Relaxed crystal structures

Al3CrO6 (R3), relaxed in r2SCAN:
{"group": "R3", "cell": {"a": 4.82, "c": 26.273}, "sites": [["Cr", "3a", 0, 0, 0.075], ["Al", "3a", 0, 0, 0.1763], ["Cr", "3a", 0, 0, 0.3238], ["Al", "3a", 0, 0, 0.4254], ["Al", "3a", 0, 0, 0.5726], ["Al", "3a", 0, 0, 0.6734], ["Al", "3a", 0, 0, 0.8241], ["Al", "3a", 0, 0, 0.9247], ["O", "9b", 0.6869, -0.0033, 0.1257], ["O", "9b", 0.2961, -0.0171, 0.3747], ["O", "9b", 0.693, -0.0153, 0.6229], ["O", "9b", 0.3053, -0.0017, 0.8739]]}

NaCrGe2O6 (C2/c), relaxed in r2SCAN:
{"group": "C2/c", "cell": {"a": 9.937, "b": 8.822, "c": 5.458, "beta": 107.33}, "sites": [["Na", "4e", 0, 0.3043, 0.25], ["Cr", "4e", 0, 0.912, 0.25], ["Ge", "8f", 0.2902, 0.0968, 0.2275], ["O", "8f", 0.1053, 0.0824, 0.1283], ["O", "8f", 0.3606, 0.2741, 0.3142], ["O", "8f", 0.3631, 0.0165, 0.0022]]}

AgCrSi2O6 (C2/c), relaxed in r2SCAN:
{"group": "C2/c", "cell": {"a": 9.656, "b": 8.855, "c": 5.309, "beta": 106.87}, "sites": [["Ag", "4e", 0, 0.2998, 0.25], ["Cr", "4e", 0, 0.9052, 0.25], ["Si", "8f", 0.2906, 0.0904, 0.2246], ["O", "8f", 0.1136, 0.0729, 0.1318], ["O", "8f", 0.3568, 0.2565, 0.2872], ["O", "8f", 0.349, 0.0093, -0.0028]]}

LiCrGe2O6 (C2/c), relaxed in r2SCAN:
{"group": "C2/c", "cell": {"a": 10.104, "b": 8.603, "c": 5.493, "beta": 111.09}, "sites": [["Li", "4e", 0, 0.2744, 0.25], ["Cr", "4e", 0, 0.9141, 0.25], ["Ge", "8f", 0.2907, 0.0953, 0.25], ["O", "8f", 0.1038, 0.0905, 0.1413], ["O", "8f", 0.3588, 0.2803, 0.2915], ["O", "8f", 0.3619, -0.0288, 0.0755]]}
